Relaxed structures: Cmcm Sr2Ta2O7(010) on P42/mnm SnO2(110)

3 cells of Sr2Ta2O7(010) on 3 of SnO2(110), with [10-1] along [1-10]; the film is strained by −1.0% and −3.3% in the plane and +1.9% along its normal. The learned potential PET-MAD placed the film on the substrate, for up to three pairs of terminations. DFT then relaxed up to 6 Å on each side of the interface, with the rest of the substrate held and the rest of the film rigid, and the same atoms of each slab alone.

The interface (156 O, 36 Sn, 24 Sr and 24 Ta atoms), relaxed in r2SCAN+rVV10:
240
Lattice="0 6.7203 0 -9.6145 0 0 0 0 60.48" pbc="T T F"
O -6.411 0 6.668
O -3.206 0 6.668
O -0.001 0 6.668
O -8.012 2.111 7.841
O -4.807 2.111 7.841
O -1.602 2.111 7.841
O -8.013 4.6 7.839
O -4.808 4.6 7.839
O -1.603 4.6 7.839
Sn -8.012 6.716 7.834
Sn -4.808 6.716 7.834
Sn -1.603 6.716 7.834
Sn -6.411 3.356 8.104
Sn -3.206 3.356 8.104
Sn -0.001 3.356 8.104
O -9.613 6.716 9.281
O -6.408 6.716 9.281
O -3.203 6.716 9.281
O -6.41 3.359 10.097
O -3.205 3.359 10.097
O -0.001 3.359 10.097
Sn -6.41 6.718 11.328
Sn -3.205 6.718 11.328
Sn 0 6.718 11.328
O -8.012 1.313 11.375
O -4.807 1.313 11.375
O -1.602 1.313 11.375
Sn -8.012 3.358 11.417
Sn -4.808 3.358 11.417
Sn -1.603 3.358 11.417
O -8.012 5.403 11.376
O -4.807 5.403 11.376
O -1.603 5.403 11.376
O -6.41 3.36 12.674
O -3.205 3.36 12.674
O 0 3.36 12.674
O -6.41 0 13.422
O -3.205 0 13.422
O 0 0 13.422
Sn -8.012 0 14.728
Sn -4.807 0 14.728
Sn -1.602 0 14.728
O -8.012 2.054 14.728
O -4.807 2.054 14.728
O -1.602 2.054 14.728
Sn -6.41 3.36 14.728
Sn -3.205 3.36 14.728
Sn 0 3.36 14.728
O -8.012 4.666 14.728
O -4.807 4.666 14.728
O -1.602 4.666 14.728
O -6.41 0 16.034
O -3.205 0 16.034
O 0 0 16.034
O -6.41 3.36 16.782
O -3.205 3.36 16.782
O 0 3.36 16.782
Sn -6.41 0 18.088
Sn -3.205 0 18.088
Sn 0 0 18.088
O -8.012 1.306 18.088
O -4.807 1.306 18.088
O -1.602 1.306 18.088
Sn -8.012 3.36 18.088
Sn -4.807 3.36 18.088
Sn -1.602 3.36 18.088
O -8.012 5.414 18.088
O -4.807 5.414 18.088
O -1.602 5.414 18.088
O -6.41 3.36 19.394
O -3.205 3.36 19.394
O 0 3.36 19.394
O -6.41 0 20.142
O -3.205 0 20.142
O 0 0 20.142
Sn -8.005 0 21.419
Sn -4.807 0.001 21.425
Sn -1.609 0.005 21.417
O -8.006 2.045 21.441
O -4.802 2.043 21.433
O -1.612 2.049 21.444
Sn 0 3.362 21.433
O -8.001 4.676 21.446
O -4.811 4.68 21.436
O -1.609 4.679 21.442
Sn -6.4 3.356 21.487
Sn -3.213 3.366 21.489
O -0.001 0.002 22.735
O -6.402 0.022 22.766
O -3.21 6.707 22.765
O -0.002 3.365 23.443
O -6.371 3.344 23.533
O -3.238 3.375 23.537
Sn -9.612 0.005 24.734
Sn -6.408 0.015 24.785
Sn -1.595 3.335 24.832
Sn -8.014 3.396 24.82
Sn -3.203 6.716 24.781
O -1.599 1.251 24.878
O -8.011 5.481 24.872
O -8.02 1.265 25.02
O -4.798 1.261 25.032
O -4.812 5.466 25.002
O -1.591 5.467 25.029
Sn -4.806 3.365 25.119
O -9.607 3.37 26.011
O -6.513 3.382 26.137
O -3.102 3.358 26.143
Sr -7.852 2.463 28.204
Sr -1.809 4.321 28.206
O -7.209 0.037 28.378
O -2.439 0.015 28.417
O -5.425 2.113 28.419
O -0.649 2.164 28.376
O -9.017 4.62 28.405
O -4.239 4.669 28.394
Sr -4.823 0.032 29.42
Ta -1.555 1.155 29.577
Ta -4.825 3.398 29.566
Ta -8.086 5.645 29.573
O -3.053 2.491 29.83
O -6.591 4.311 29.834
O 0 0.057 30.076
O -2.555 0.158 31.274
O -5.449 2.233 31.303
O -0.856 2.217 31.349
O -4.184 4.591 31.287
O -7.062 6.657 31.257
O -8.78 4.608 31.361
Ta -0.011 3.407 32.522
Sr -0.014 0.047 32.59
Ta -6.402 1.153 32.553
Sr -3.194 2.31 32.563
Sr -6.442 4.5 32.56
Ta -3.235 5.657 32.553
O -8.005 2.271 32.705
O -1.634 4.536 32.711
O -4.818 0.045 32.874
O -7.22 0.043 34.054
O -2.417 0.045 34.055
O -5.622 2.285 34.055
O -0.81 2.283 34.054
O -8.827 4.526 34.055
O -4.015 4.523 34.054
O -0.013 0.044 35.342
O -3.217 2.284 35.342
O -6.422 4.524 35.342
Sr -4.82 0.046 35.535
Sr -8.025 2.286 35.535
Sr -1.615 4.526 35.535
Ta -1.614 1.166 35.566
Ta -4.819 3.406 35.566
Ta -8.024 5.646 35.566
O -7.194 0.099 36.796
O -5.646 2.231 36.796
O -0.785 2.339 36.796
O -8.85 4.471 36.796
O -3.99 4.58 36.796
O -2.441 6.711 36.796
O -4.819 0.047 38.182
O -8.023 2.287 38.182
O -1.614 4.527 38.182
Ta -6.422 1.168 38.467
Ta -0.012 3.408 38.467
Ta -3.217 5.648 38.467
O -2.445 0.013 39.766
O -7.195 0.082 39.764
O -5.65 2.253 39.766
O -0.785 2.322 39.764
O -8.854 4.493 39.766
O -3.99 4.562 39.764
Sr -0.012 0.048 40.003
Sr -3.217 2.288 40.003
Sr -6.422 4.528 40.003
Sr -6.422 1.166 41.944
Sr -0.013 3.406 41.944
Sr -3.218 5.646 41.944
O -8.854 1.131 42.188
O -3.99 1.201 42.186
O -7.194 3.441 42.186
O -2.444 3.371 42.188
O -5.649 5.611 42.188
O -0.785 5.681 42.186
Ta -0.013 0.045 43.484
Ta -3.218 2.285 43.484
Ta -6.423 4.526 43.484
O -1.614 1.167 43.771
O -4.819 3.407 43.771
O -8.023 5.647 43.771
O -8.852 1.111 45.159
O -3.988 1.218 45.158
O -2.443 3.351 45.159
O -7.193 3.458 45.158
O -5.648 5.591 45.159
O -0.783 5.699 45.158
Ta -4.819 0.045 46.386
Sr -1.615 1.165 46.418
Ta -8.024 2.286 46.386
Sr -4.82 3.405 46.418
Ta -1.614 4.526 46.386
Sr -8.024 5.646 46.418
O -6.421 1.165 46.612
O -0.011 3.405 46.612
O -3.216 5.645 46.612
O -8.822 1.163 47.899
O -4.019 1.165 47.9
O -7.224 3.406 47.9
O -2.413 3.403 47.899
O -5.618 5.643 47.899
O -0.815 5.646 47.9
O -1.615 1.164 49.188
O -4.82 3.404 49.188
O -8.025 5.644 49.188
Ta -0.01 0.048 49.404
Sr -6.42 1.169 49.402
Ta -3.215 2.288 49.404
Sr -0.01 3.409 49.402
Ta -6.42 4.528 49.404
Sr -3.215 5.649 49.402
O -4.041 1.135 50.654
O -8.8 1.199 50.652
O -7.246 3.375 50.654
O -2.39 3.439 50.652
O -0.836 5.615 50.654
O -5.595 5.679 50.652
O -6.42 1.168 52.031
O -0.01 3.408 52.031
O -3.215 5.649 52.031
Ta -4.816 0.049 52.397
Ta -8.021 2.289 52.397
Ta -1.611 4.529 52.397
Sr -1.613 1.171 53.03
Sr -4.818 3.411 53.03
Sr -8.023 5.651 53.03
O -8.845 1.142 53.54
O -3.995 1.194 53.543
O -7.2 3.434 53.543
O -2.436 3.382 53.54
O -5.64 5.622 53.54
O -0.79 5.674 53.543

The strained slab of Cmcm Sr2Ta2O7(010) alone (84 O, 24 Sr and 24 Ta atoms), relaxed in r2SCAN+rVV10:
132
Lattice="0 6.7203 0 -9.6145 0 0 0 0 38.4" pbc="T T F"
Sr -1.83 4.311 6.497
O -0.822 2.115 6.556
O -4.235 4.532 6.635
O -7.209 6.634 6.742
O -5.622 2.102 6.827
O -9.051 4.463 6.826
O -2.457 6.583 6.956
Sr -8.044 2.197 7.128
Sr -4.869 6.668 7.597
Ta -1.584 1.146 7.912
Ta -4.858 3.359 7.891
Ta -8.103 5.575 7.92
O -3.122 2.408 8.161
O -9.499 0.205 8.335
O -6.572 4.322 8.257
O -0.805 2.325 9.594
O -4.116 4.652 9.56
O -7.043 6.714 9.569
O -2.39 0.199 9.706
O -5.439 2.309 9.688
O -8.784 4.692 9.741
Sr -0.007 0.088 10.915
Ta -6.385 1.172 10.886
Sr -3.184 2.328 10.903
Ta -0.004 3.439 10.873
Sr -6.407 4.531 10.896
Ta -3.209 5.68 10.88
O -7.998 2.298 11.011
O -1.63 4.535 11.083
O -4.788 0.073 11.182
O -7.199 0.071 12.391
O -2.396 0.073 12.392
O -5.601 2.313 12.392
O -0.789 2.311 12.391
O -8.805 4.553 12.392
O -3.994 4.551 12.391
O -9.606 0.072 13.679
O -3.196 2.312 13.679
O -6.401 4.552 13.679
Sr -4.799 0.073 13.871
Ta -1.593 1.194 13.903
Sr -8.003 2.314 13.871
Ta -4.798 3.434 13.903
Sr -1.594 4.554 13.871
Ta -8.003 5.674 13.903
O -2.42 0.019 15.133
O -7.173 0.127 15.133
O -5.624 2.259 15.133
O -0.764 2.367 15.133
O -8.829 4.499 15.133
O -3.968 4.607 15.133
O -4.797 0.075 16.519
O -8.002 2.315 16.519
O -1.593 4.555 16.519
Ta -6.401 1.196 16.804
Ta -9.606 3.436 16.804
Ta -3.196 5.676 16.804
O -2.423 0.041 18.103
O -7.174 0.11 18.101
O -5.628 2.281 18.103
O -0.764 2.35 18.101
O -8.833 4.521 18.103
O -3.969 4.59 18.101
Sr -9.605 0.076 18.34
Sr -3.196 2.316 18.34
Sr -6.401 4.556 18.34
Sr -6.401 1.194 20.281
Sr -9.606 3.434 20.281
Sr -3.196 5.674 20.281
O -8.833 1.159 20.524
O -3.969 1.229 20.523
O -2.423 3.399 20.524
O -7.173 3.469 20.523
O -5.628 5.639 20.524
O -0.764 5.709 20.523
Ta -9.606 0.073 21.821
Ta -3.197 2.313 21.821
Ta -6.402 4.553 21.821
O -1.593 1.195 22.108
O -4.797 3.435 22.108
O -8.002 5.675 22.108
O -8.831 1.139 23.495
O -3.967 1.246 23.494
O -2.422 3.379 23.495
O -7.172 3.486 23.494
O -5.627 5.619 23.495
O -0.762 5.726 23.494
Ta -4.798 0.073 24.723
Ta -8.003 2.313 24.723
Ta -1.593 4.554 24.723
Sr -1.594 1.193 24.755
Sr -4.798 3.433 24.755
Sr -8.003 5.673 24.755
O -6.4 1.193 24.949
O -9.605 3.433 24.949
O -3.195 5.673 24.949
O -8.801 1.191 26.236
O -3.998 1.193 26.237
O -7.203 3.434 26.237
O -2.392 3.431 26.236
O -5.596 5.671 26.236
O -0.793 5.673 26.237
O -1.594 1.192 27.524
O -4.799 3.432 27.524
O -8.003 5.672 27.524
Ta -9.604 0.075 27.74
Sr -6.398 1.196 27.738
Ta -3.194 2.315 27.74
Sr -9.603 3.437 27.738
Ta -6.399 4.556 27.74
Sr -3.194 5.677 27.738
O -8.779 1.227 28.988
O -4.02 1.163 28.991
O -7.225 3.403 28.991
O -2.369 3.467 28.988
O -0.815 5.643 28.991
O -5.574 5.707 28.988
O -6.399 1.196 30.368
O -9.603 3.436 30.368
O -3.194 5.676 30.368
Ta -4.795 0.076 30.733
Ta -8 2.317 30.733
Ta -1.59 4.557 30.733
Sr -1.592 1.199 31.366
Sr -4.797 3.439 31.366
Sr -8.002 5.679 31.366
O -8.824 1.17 31.877
O -3.974 1.222 31.88
O -2.414 3.41 31.877
O -7.179 3.462 31.88
O -5.619 5.65 31.877
O -0.769 5.702 31.88
